Relaxed point defects in NaB5C (P4mm)

Each is one defect in a periodic cell, named by the atoms that it adds and removes. Nearby atoms may have rearranged, and its site needn't be the most stable one. Unless it was free, the lattice is the bulk crystal's, which may come from another functional.

B in place of one C atom (B126C24Na25, charge -1), relaxed in r2SCAN:
175
Lattice="-8.2915 8.2915 3.8924 0 -4.1457 11.6771 4.1457 12.4372 0" pbc="T T T"
B 2.075 10.369 0.728
B 2.073 6.249 0.751
B -0.847 2.078 1.894
B 0.833 2.073 1.901
B -2.084 3.305 1.938
B -2.073 4.989 1.942
B -3.305 6.221 1.942
B -0.841 6.22 1.949
B -2.074 7.451 1.945
B -2.068 9.135 1.94
B -0.837 10.37 1.938
B 0.845 10.373 1.947
B 3.308 10.374 1.945
B 2.075 11.606 1.944
B 2.064 13.288 1.935
B 0.829 14.513 1.95
B 0.845 6.23 1.964
B 2.075 7.463 1.978
B 2.075 9.144 1.962
C -2.065 2.076 3.037
C -6.219 6.21 3.033
C -2.076 6.218 3.046
C -2.063 10.364 3.041
C 2.072 6.21 3.065
C 2.077 10.382 3.05
C -2.079 14.51 3.052
Na 0.117 0.113 3.88
Na 0.116 4.029 3.891
Na -4.134 4.141 3.937
Na 0.013 8.284 3.944
Na 0.007 12.435 3.941
Na -8.252 8.334 3.97
Na -4.185 8.321 3.964
Na -4.19 12.398 3.979
Na -4.142 16.583 3.964
B -2.055 2.073 4.611
B -6.219 6.191 4.597
B -2.068 6.218 4.611
B 2.073 6.203 4.629
B -6.218 10.367 4.579
B -2.045 10.361 4.605
B 2.077 10.373 4.613
B -2.081 14.507 4.616
B -2.065 0.841 5.838
B -3.3 2.068 5.833
B -2.071 3.303 5.838
B -2.069 4.987 5.833
B -4.989 6.209 5.818
B -3.303 6.217 5.831
B -0.841 6.215 5.838
B 0.842 6.218 5.849
B -6.216 7.445 5.78
B -2.072 7.449 5.835
B 2.076 7.447 5.844
B -6.22 9.125 5.791
B -2.064 9.133 5.829
B 2.082 9.134 5.83
B -4.98 10.362 5.796
B -3.3 10.361 5.788
B -0.829 10.362 5.842
B 0.852 10.364 5.843
B 3.313 10.367 5.828
B -6.219 11.603 5.801
B -2.064 11.587 5.829
B 2.083 11.596 5.838
B -6.221 13.284 5.814
B -2.073 13.271 5.834
B -3.306 14.503 5.847
B -0.841 14.504 5.829
B -2.072 15.732 5.843
B -2.073 17.413 5.835
B -3.299 18.65 5.825
B -0.836 2.074 5.864
B 0.848 2.074 5.929
B 2.073 4.984 5.876
B -4.991 14.517 5.857
C -2.081 2.072 6.942
C -6.214 6.228 6.919
C -2.076 6.218 6.936
C -2.082 10.361 6.93
C 2.087 10.362 6.936
C -2.067 14.498 6.938
C 2.074 6.229 6.955
B -6.221 10.36 6.985
Na 0.017 0.001 7.832
Na 0.002 4.141 7.829
Na -4.148 4.16 7.809
Na -0.011 8.294 7.815
Na -4.267 8.406 7.773
Na -4.265 12.322 7.778
Na -0.018 12.425 7.812
Na -4.144 16.584 7.818
B -2.075 2.074 8.508
B -6.214 6.238 8.487
B -2.072 6.223 8.501
B 2.072 6.225 8.517
B -2.093 10.365 8.503
B 2.074 10.364 8.499
B -2.075 14.5 8.5
B -6.217 10.37 8.611
B -0.846 -2.071 9.726
B -2.078 -0.84 9.722
B -2.076 0.843 9.73
B -3.307 2.074 9.729
B -0.845 2.075 9.743
B -2.076 3.306 9.731
B -6.215 4.993 9.707
B -2.073 4.991 9.727
B 2.071 4.994 9.747
B -7.445 6.224 9.711
B -4.985 6.224 9.713
B -3.304 6.222 9.721
B -0.843 6.222 9.731
B 0.841 6.224 9.737
B -6.215 7.456 9.74
B -2.076 7.452 9.726
B 2.073 7.455 9.739
B -2.079 9.134 9.729
B 2.068 9.137 9.725
B -0.849 10.366 9.724
B 0.835 10.366 9.71
B -2.08 11.596 9.731
B -2.076 13.279 9.729
B -4.987 14.506 9.739
B -3.305 14.51 9.726
B -0.844 14.51 9.723
B -2.072 15.743 9.711
B 0.839 2.078 9.777
B 2.07 3.31 9.774
B -6.218 9.141 9.817
B -4.995 10.366 9.825
B -3.312 10.365 9.757
B -6.219 11.59 9.829
C -2.081 2.074 10.833
C -6.216 6.211 10.812
C -2.076 6.221 10.828
C 2.073 6.228 10.841
C -2.068 10.364 10.835
C 2.056 10.368 10.823
C -2.072 14.517 10.824
C -6.221 10.361 10.932
Na 0.004 4.147 11.745
Na -4.153 4.154 11.718
Na -4.157 8.294 11.721
Na 0 8.299 11.723
Na -4.162 12.432 11.734
Na 0 12.428 11.723
Na -4.139 16.592 11.708
Na 0.044 -0.04 11.76
B -2.072 2.075 12.398
B -6.218 6.219 12.373
B -2.068 6.222 12.393
B -2.074 10.363 12.403
B 2.042 10.369 12.389
B -2.074 14.508 12.387
B -6.221 10.37 12.468
B -4.989 2.07 13.612
B -6.219 3.302 13.609
B -6.22 4.988 13.598
B -7.45 6.218 13.599
B -4.989 6.218 13.599
B -3.302 6.217 13.616
B -6.22 7.449 13.61
B -2.074 7.45 13.621
B -2.08 9.133 13.626
B -3.311 10.364 13.635
B -0.85 10.365 13.634
B -2.08 11.594 13.623
B -2.076 13.276 13.608
B -4.988 14.515 13.629
B -3.305 14.511 13.615
B -6.222 9.137 13.667
B -4.993 10.368 13.67
C -6.22 6.213 14.694
C -6.222 10.376 14.77
